Relaxed surfaces of Ce2Ni3ZnSi4 (P-4m2)

Miller indices refer to the conventional cell with roughly a = 4.1 Å, c = 9.8 Å. A slab's termination, or an adsorbate's site, needn't be the most stable one. Unless it was free, the lattice is the bulk crystal's, which may come from another functional.

A (103) slab (20 Ce, 30 Ni, 40 Si and 10 Zn atoms), relaxed in r2SCAN with the first 32 atoms held:
100
Lattice="8.0841 0 0 -4.049 15.5436 0 0 0 26.9593" pbc="T T F"
Si -0.003 11.631 11.338
Si 4.039 11.631 11.338
Ni 2.022 1.465 11.583
Ni 6.064 1.465 11.583
Ni -0.002 9.237 11.583
Ni 4.04 9.237 11.583
Zn 2.02 7.66 12.847
Zn 6.062 7.66 12.847
Ni -0.005 15.432 12.847
Ni 4.037 15.432 12.847
Si 2.021 5.266 13.092
Si 6.063 5.266 13.092
Si -0.003 13.153 13.236
Si 4.039 13.153 13.236
Ce 0.001 2.95 13.435
Ce 4.043 2.95 13.435
Ce -2.023 10.794 13.525
Ce 2.019 10.794 13.525
Si 2.023 0.59 13.723
Si 6.065 0.59 13.723
Si -0.001 8.478 13.867
Si 4.041 8.478 13.867
Ni 0 6.084 14.112
Ni 4.042 6.084 14.112
Ni -2.024 13.855 14.112
Ni 2.018 13.855 14.112
Zn 2.022 4.507 15.376
Zn 6.064 4.507 15.376
Ni -0.002 12.279 15.376
Ni 4.04 12.279 15.376
Si 2.023 2.113 15.621
Si 6.065 2.113 15.621
Si -2.027 11.472 8.024
Si 2.016 11.472 8.024
Zn -2.026 13.808 8.016
Zn 2.016 13.808 8.016
Si 0 3.86 8.319
Si 4.042 3.86 8.319
Ni -0.001 6.106 8.252
Ni 4.041 6.106 8.252
Ce -0.004 9.316 8.389
Ce 4.038 9.316 8.389
Ce 2.022 1.608 8.491
Ce 6.064 1.608 8.491
Si 2.019 6.971 8.632
Si 6.061 6.971 8.632
Si -0.005 14.823 8.757
Si 4.037 14.823 8.757
Ni 2.021 4.662 8.996
Ni 6.063 4.662 8.996
Ni -0.006 12.394 8.991
Ni 4.036 12.394 8.991
Zn -2.024 10.838 10.342
Zn 2.018 10.838 10.342
Ni 0 2.985 10.44
Ni 4.042 2.985 10.44
Si -2.023 8.433 10.567
Si 2.019 8.433 10.567
Si 0.002 0.733 10.694
Si 4.044 0.733 10.694
Ce -0.001 6.121 10.918
Ce 4.041 6.121 10.918
Ce -2.025 13.948 11.042
Ce 2.017 13.948 11.042
Si 2.021 3.762 11.171
Si 6.063 3.762 11.171
Si -0.003 10.005 15.77
Si 4.039 10.005 15.77
Ce 2.019 7.635 16.035
Ce 6.061 7.635 16.035
Ce -0.004 15.362 16.001
Ce 4.038 15.362 16.001
Si -2.024 13.015 16.275
Si 2.018 13.015 16.275
Si 0.001 5.355 16.397
Si 4.043 5.355 16.397
Ni 0.002 3.021 16.467
Ni 4.044 3.021 16.467
Ni -2.025 10.746 16.564
Ni 2.017 10.746 16.564
Ni -0.001 9.098 17.93
Ni 4.041 9.098 17.93
Zn 2.024 1.256 18.051
Zn 6.066 1.256 18.051
Si -2.024 14.353 18.322
Si 2.018 14.353 18.322
Si 0 6.785 18.37
Si 4.042 6.785 18.37
Ce -0.002 12.135 18.5
Ce 4.04 12.135 18.5
Ce 2.022 4.429 18.555
Ce 6.064 4.429 18.555
Ni -0.004 15.428 18.564
Ni 4.038 15.428 18.564
Si 0.003 2.253 18.733
Si 4.045 2.253 18.733
Ni 2.021 7.668 18.741
Ni 6.063 7.668 18.741
Si -2.022 9.887 18.665
Si 2.02 9.887 18.665

A (112) slab (12 Ce, 18 Ni, 24 Si and 6 Zn atoms), relaxed in r2SCAN:
60
Lattice="5.7179 0 0 0 11.2791 0 0 0 29.2235" pbc="T T F"
Si 4.267 4.457 7.861
Si 4.385 10.18 7.902
Ce 1.393 5.532 8.325
Zn 2.74 8.448 8.267
Ce 1.441 0.062 8.382
Ni 3.02 2.779 8.712
Ni 5.548 2.789 8.706
Ni 5.685 8.431 8.69
Si 4.211 6.606 8.934
Si 4.296 0.937 9.145
Si 1.426 3.001 10.268
Si 1.5 8.786 10.343
Ni 0.022 1.29 10.92
Ni 2.852 1.302 10.923
Ce 4.28 4.111 10.932
Ni 2.877 6.941 10.941
Zn 5.696 6.962 10.851
Ce 4.311 9.8 10.977
Si 1.42 5.126 11.451
Si 1.443 10.879 11.548
Si 4.297 1.554 12.709
Si 4.312 7.33 12.807
Ce 1.435 2.63 13.352
Ni 0.017 5.486 13.386
Zn 2.844 5.497 13.375
Ce 1.438 8.368 13.409
Ni 0.011 11.148 13.36
Ni 2.869 11.141 13.353
Si 4.29 3.644 13.948
Si 4.303 9.446 14.054
Si 1.444 0.082 15.169
Si 1.431 5.885 15.275
Ce 4.297 1.161 15.815
Ni 2.876 4.043 15.838
Zn 5.703 4.032 15.848
Ce 4.294 6.898 15.871
Ni 0.01 9.667 15.871
Ni 2.87 9.66 15.864
Si 1.453 2.198 16.417
Si 1.438 7.975 16.515
Si 4.302 9.929 17.676
Si 4.279 4.403 17.772
Ce 1.452 11.008 18.246
Ni 0.018 2.587 18.283
Ce 1.421 5.417 18.292
Ni 2.881 8.239 18.303
Ni 5.711 8.226 18.3
Zn 2.837 2.567 18.373
Si 4.359 0.743 18.881
Si 4.285 6.527 18.955
Si 1.437 8.592 20.078
Si 1.352 2.923 20.29
Ni 2.825 1.098 20.534
Ni 2.689 6.739 20.518
Ni 0.161 6.75 20.512
Ce 4.3 9.467 20.842
Ce 4.252 3.997 20.898
Zn 5.599 1.081 20.956
Si 1.526 10.628 21.322
Si 1.408 5.072 21.363

A (104) slab (20 Ce, 30 Ni, 40 Si and 10 Zn atoms), relaxed in r2SCAN with the first 30 atoms held:
100
Lattice="8.0841 0 0 -0.0092 18.8672 0 0 0 25.9964" pbc="T T F"
Si 2.021 3.084 11.877
Si 6.063 3.084 11.877
Ce -0.001 5.461 11.907
Ce 4.041 5.461 11.907
Si 2.019 7.802 11.878
Si 6.061 7.802 11.878
Ni 2.022 0.774 11.957
Ni 6.064 0.774 11.957
Zn 2.018 10.208 11.957
Zn 6.06 10.208 11.957
Ni -0.002 8.476 12.998
Ni 4.04 8.476 12.998
Ce 2.016 13.222 13.048
Ce 6.058 13.222 13.048
Ni -0.007 17.909 12.998
Ni 4.035 17.909 12.998
Si -0.003 10.881 13.077
Si 4.039 10.881 13.077
Si -0.006 15.599 13.078
Si 4.036 15.599 13.078
Ce 0.001 1.997 13.99
Ce 4.043 1.997 13.99
Si 2.021 4.338 13.961
Si 6.063 4.338 13.961
Zn 2.02 6.744 14.04
Zn 6.062 6.744 14.04
Ni 2.015 16.177 14.04
Ni 6.057 16.177 14.04
Si 2.014 18.488 13.96
Si 6.056 18.488 13.96
Zn 2.016 16.394 8.155
Zn 6.058 16.394 8.155
Si -0.007 17.776 8.8
Si 4.035 17.776 8.8
Ce 2.021 1.246 8.884
Ce 6.063 1.246 8.884
Si -0.001 3.557 9.059
Si 4.041 3.557 9.059
Ni -0.004 15.482 9.146
Ni 4.038 15.482 9.146
Ni -0.002 5.804 9.264
Ni 4.04 5.804 9.264
Zn 2.015 13.879 9.594
Zn 6.057 13.879 9.594
Si 2.019 6.628 9.745
Si 6.061 6.628 9.745
Ni 2.019 4.276 9.807
Ni 6.061 4.276 9.807
Ce -0.004 9.05 9.814
Ce 4.038 9.05 9.814
Si 2.016 11.397 9.854
Si 6.058 11.397 9.854
Si 0.001 0.124 10.949
Si 4.044 0.124 10.949
Ni 0.001 2.395 11.035
Ni 4.043 2.395 11.035
Ni -0.005 11.938 10.96
Ni 4.037 11.938 10.96
Ce 2.013 16.68 11.048
Ce 6.055 16.68 11.048
Si -0.007 14.274 11.056
Si 4.035 14.274 11.056
Ni 0 5.132 14.922
Ni 4.042 5.132 14.922
Ni -0.007 14.434 15.049
Ni 4.035 14.434 15.049
Ce 2.017 9.755 15.117
Ce 6.059 9.755 15.117
Si -0.002 7.454 15.176
Si 4.04 7.454 15.176
Si -0.005 12.141 15.176
Si 4.037 12.141 15.176
Si 2.015 15.014 16.049
Si 6.057 15.014 16.049
Si 2.023 0.743 16.125
Si 6.065 0.743 16.125
Ni 2.016 12.724 16.067
Ni 6.058 12.724 16.067
Zn 2.022 3.193 16.234
Zn 6.064 3.193 16.234
Ce -0.007 17.38 16.162
Ce 4.035 17.38 16.162
Ni 0.002 1.753 16.544
Ni 4.044 1.753 16.544
Si 0.001 4.073 17.077
Si 4.043 4.073 17.077
Ce 2.02 6.261 17.199
Ce 6.062 6.261 17.199
Ni -0.003 11.002 17.2
Ni 4.039 11.002 17.2
Si -0.002 8.636 17.318
Si 4.04 8.636 17.318
Ni 2.019 9.478 17.807
Ni 6.061 9.478 17.807
Si 2.018 11.697 18.069
Si 6.06 11.697 18.069
Si 2.015 16.147 18.072
Si 6.057 16.147 18.072
Ce -0.005 13.973 18.217
Ce 4.037 13.973 18.217

A (001) slab (16 Ce, 24 Ni, 32 Si and 8 Zn atoms), relaxed in r2SCAN with the first 44 atoms held:
80
Lattice="5.7147 0 0 0 11.4359 0 0 0 35.0284" pbc="T T F"
Si 4.286 1.429 12.467
Si 1.429 4.288 12.467
Si 4.286 7.147 12.467
Si 1.429 10.006 12.467
Ce 1.429 1.429 13.718
Ce 4.286 4.288 13.718
Ce 1.429 7.147 13.718
Ce 4.286 10.006 13.718
Si 4.286 1.429 14.9
Si 1.429 4.288 14.9
Si 4.286 7.147 14.9
Si 1.429 10.006 14.9
Ni 0 0 16.207
Zn 2.857 0 16.207
Zn 0 2.859 16.207
Ni 2.857 2.859 16.207
Ni 0 5.718 16.207
Zn 2.857 5.718 16.207
Zn 0 8.577 16.207
Ni 2.857 8.577 16.207
Si 1.429 1.429 17.514
Si 4.286 4.288 17.514
Si 1.429 7.147 17.514
Si 4.286 10.006 17.514
Ce 4.286 1.429 18.696
Ce 1.429 4.288 18.696
Ce 4.286 7.147 18.696
Ce 1.429 10.006 18.696
Si 1.429 1.429 19.947
Si 4.286 4.288 19.947
Si 1.429 7.147 19.947
Si 4.286 10.006 19.947
Ni 0 0 21.069
Ni 2.857 0 21.069
Ni 0 2.859 21.069
Ni 2.857 2.859 21.069
Ni 0 5.718 21.069
Ni 2.857 5.718 21.069
Ni 0 8.577 21.069
Ni 2.857 8.577 21.069
Si 4.286 1.429 22.191
Si 1.429 4.288 22.191
Si 4.286 7.147 22.191
Si 1.429 10.006 22.191
Si 1.433 1.431 7.895
Si 1.433 7.149 7.894
Ce 4.286 1.43 8.956
Ce 1.424 4.29 8.989
Ce 4.286 7.148 8.956
Ce 1.424 10.008 8.989
Si 1.427 1.429 10.226
Si 4.285 4.289 10.198
Si 1.427 7.148 10.226
Si 4.285 10.007 10.198
Ni 5.702 2.869 11.349
Ni 5.702 8.587 11.349
Ni 2.869 2.867 11.369
Ni 2.87 5.709 11.35
Ni 5.704 5.709 11.368
Ni 2.869 8.585 11.369
Ni 2.87 11.427 11.35
Ni 5.703 11.427 11.368
Ce 4.297 4.274 23.342
Ce 1.443 1.439 23.388
Ce 1.401 7.168 23.431
Ce 4.293 10.004 23.431
Si 4.296 1.45 24.597
Si 1.573 4.377 24.675
Si 4.096 7.017 24.725
Si 1.301 9.964 24.817
Ni 5.588 5.553 25.626
Ni 0.291 0.451 25.748
Ni 2.717 2.678 25.7
Ni 3.166 8.904 25.718
Zn 0.016 2.961 25.975
Zn 2.758 0.132 26.057
Zn 0.088 8.044 26.179
Si 3.602 4.717 26.291
Zn 2.041 6.534 26.483
Si 4.856 10.208 26.566
